Relaxed point defects in Al2AsP (P-4m2)

Each is one defect in a periodic cell, named by the atoms that it adds and removes. Nearby atoms may have rearranged, and its site needn't be the most stable one. Unless it was free, the lattice is the bulk crystal's, which may come from another functional.

One interstitial Fe atom (Al24As12FeP12, charge -2, atomic moments summing to 1.9 μB), relaxed in r2SCAN:
49
Lattice="-3.9431 -7.8862 -5.5773 3.9431 -7.8862 5.5773 -7.8862 3.9431 5.5773" pbc="T T T"
P -1.98 -9.955 -2.77
P -5.922 -5.93 -2.798
P -1.975 -5.814 -2.783
Al -1.96 -7.888 -1.507
Al -5.878 -3.951 -1.473
Al -1.96 -11.865 -1.422
Al -5.916 -7.881 -1.431
Al -1.955 -3.913 -1.418
As -7.899 -3.938 -0.087
As 0.003 -11.863 0.02
As -3.919 -7.875 -0.016
As -0.016 -7.886 0.001
As -7.895 -7.841 0.005
As -3.939 -3.936 0.013
As 0.005 -3.915 0.028
Al 0.004 -9.868 1.43
Al -3.938 -9.845 1.423
Al -3.941 -5.92 1.444
Al 0.002 -5.911 1.438
Al 0.022 -13.845 1.483
Al -7.909 -5.856 1.488
Al -7.906 -2.018 1.48
Al -3.95 -1.968 1.457
Al 0.02 -1.929 1.494
Fe -9.788 -3.942 1.656
P -1.967 -9.858 2.78
P -5.92 -9.832 2.753
P -5.91 -5.909 2.79
P -1.968 -5.915 2.792
P -5.918 -1.974 2.794
P -1.979 -1.956 2.796
Al -5.914 -11.83 4.044
Al -5.925 -7.884 4.13
Al -1.986 -7.889 4.132
Al 1.955 -7.892 4.116
Al -5.935 -3.942 4.129
Al -1.975 -3.935 4.127
Al -5.926 0 4.138
As -3.953 -7.923 5.574
As -0.004 -7.895 5.572
As -3.95 -3.938 5.571
As -0.004 -3.947 5.581
Al -3.955 -5.934 6.988
Al -0.006 -5.924 7.011
Al -3.954 -1.945 6.992
P -1.987 -5.941 8.333
P -5.913 -5.915 8.359
P -5.912 -1.981 8.362
As -3.913 -3.949 11.098

One interstitial Fe atom (Al24As12FeP12, charge -1, atomic moments summing to 2.3 μB), relaxed in r2SCAN:
49
Lattice="-3.9431 -7.8862 -5.5773 3.9431 -7.8862 5.5773 -7.8862 3.9431 5.5773" pbc="T T T"
P -5.945 -5.917 -2.783
Al -1.973 -7.88 -1.464
Al -1.965 -3.95 -1.472
Al -1.977 -11.827 -1.45
Al -5.922 -7.888 -1.435
Al -5.916 -3.936 -1.445
As -0.008 -11.826 -0.002
As -7.881 -7.888 0.019
As -3.942 -7.885 -0.001
As -7.882 -3.939 0.001
As -3.931 -3.943 -0.014
Al -0.003 -9.854 1.435
Al -7.885 -5.905 1.443
Al -3.941 -5.907 1.431
Al -0.002 -5.914 1.436
Al -3.913 -1.972 1.431
Al 0.003 -1.973 1.436
Al -0.047 -13.798 1.467
Al -3.947 -9.859 1.452
Al -7.833 -1.968 1.469
P -5.909 -9.858 2.815
P -1.97 -9.855 2.789
P -9.856 -5.914 2.781
P -5.908 -5.89 2.789
P -1.972 -5.911 2.783
P 1.967 -5.914 2.789
P -9.854 -1.973 2.756
P -5.873 -1.972 2.793
P -1.959 -1.971 2.796
Al -5.915 -11.873 4.107
Al -1.971 -7.882 4.128
Al 1.975 -7.889 4.123
Al -5.913 -7.85 4.111
Al -5.906 -3.934 4.144
Al -1.977 -3.946 4.136
Al -5.905 -0.012 4.147
Fe -5.919 -9.868 5.594
As -3.937 -7.884 5.577
As 0.006 -7.889 5.568
As 3.94 -7.888 5.575
As -7.889 -3.939 5.569
As -3.94 -3.941 5.591
As -0.005 -3.944 5.58
As -7.887 -0.004 5.571
Al -3.949 -5.92 7.017
Al -0.017 -5.922 7.009
Al -3.934 -1.973 7.041
P -5.918 -5.915 8.353
P -1.977 -5.944 8.366

One interstitial Fe atom (Al24As12FeP12, charge +1, atomic moments summing to 2.9 μB), relaxed in r2SCAN:
49
Lattice="-3.9431 -7.8862 -5.5773 3.9431 -7.8862 5.5773 -7.8862 3.9431 5.5773" pbc="T T T"
P -1.969 -9.88 -2.769
P -1.978 -5.932 -2.795
P -5.978 -5.937 -2.733
Al -1.986 -11.854 -1.436
Al -5.919 -7.925 -1.413
Al -1.975 -7.916 -1.43
Al -5.919 -3.935 -1.428
Al -1.975 -3.946 -1.444
As -0.005 -11.845 0.019
As -7.879 -7.909 0.03
As -3.945 -7.908 0.016
As -0.001 -7.898 0.007
As -7.915 -3.952 0.003
As -3.944 -3.966 0.001
As -0.007 -3.955 0.007
As -11.792 -3.929 0.008
Al -3.929 -5.932 1.437
Al -0.009 -5.926 1.448
Al -3.912 -1.997 1.439
Al -0.098 -13.782 1.539
Al -3.933 -9.876 1.461
Al 0.013 -9.856 1.459
Al -7.905 -5.933 1.455
Al -7.812 -1.978 1.508
Al 0.017 -1.986 1.454
P -5.913 -9.895 2.842
P -1.962 -9.875 2.794
P 1.98 -9.864 2.8
P -5.912 -5.902 2.773
P -1.972 -5.929 2.8
P 1.963 -5.926 2.797
P -5.866 -2.008 2.82
P -1.955 -1.988 2.797
Al -5.901 -11.981 4.04
Al -1.948 -7.906 4.124
Al 1.981 -7.884 4.135
Al -5.917 -7.831 4.108
Al -1.963 -3.961 4.142
Al -5.904 -3.967 4.17
Al -5.909 -0.051 4.173
Fe -5.93 -9.901 5.603
As -3.931 -7.914 5.573
As 0.017 -7.919 5.577
As -3.926 -3.96 5.597
As -0.002 -3.957 5.599
Al -3.968 -5.938 7.012
Al -0.003 -5.949 6.993
Al -3.953 -1.993 7.047
P -1.977 -6.024 8.325

One interstitial Fe atom (Al24As12FeP12, charge +3, atomic moments summing to 3 μB), relaxed in r2SCAN:
49
Lattice="-3.9431 -7.8862 -5.5773 3.9431 -7.8862 5.5773 -7.8862 3.9431 5.5773" pbc="T T T"
P -1.96 -9.891 -2.754
P -6.003 -5.934 -2.72
Al -1.985 -11.879 -1.442
Al -5.921 -7.929 -1.407
Al -1.972 -7.938 -1.417
Al -5.92 -3.915 -1.435
Al -1.988 -3.936 -1.429
As -3.932 -11.849 0.015
As -7.883 -7.892 0.025
As -3.947 -7.895 0.008
As -3.959 -3.96 0.003
As -0.018 -3.969 0.01
As -11.779 -3.923 0.006
As -7.958 -3.907 -0.016
Al -3.916 -9.878 1.439
Al -3.921 -5.926 1.436
Al -3.889 -1.992 1.439
Al 0.04 -9.845 1.487
Al -7.923 -5.923 1.47
Al -0.015 -5.94 1.471
Al 0.03 -2.015 1.486
Al -0.117 -13.789 1.579
Al -7.755 -1.993 1.607
P -5.913 -5.844 2.742
P -5.914 -9.882 2.819
P -1.956 -9.881 2.77
P 1.988 -9.861 2.824
P -1.984 -5.941 2.81
P 1.964 -5.934 2.793
P -9.855 -1.992 2.785
P -5.815 -1.995 2.85
P -1.947 -1.982 2.795
Al -5.934 -11.993 3.983
Al -5.95 -7.786 4.015
Al -1.946 -7.929 4.119
Al 1.963 -7.87 4.135
Al -1.946 -3.965 4.135
Al -5.887 -3.953 4.186
Al -5.915 -0.039 4.192
Fe -5.911 -9.889 5.591
As -3.993 -7.966 5.555
As -7.851 -7.924 5.584
As 0.008 -7.924 5.576
As -7.877 -3.962 5.577
As -3.906 -3.971 5.592
Al -3.989 -5.944 7.02
Al -0.009 -5.95 6.989
Al -3.969 -1.991 7.04
P -1.988 -6.049 8.305
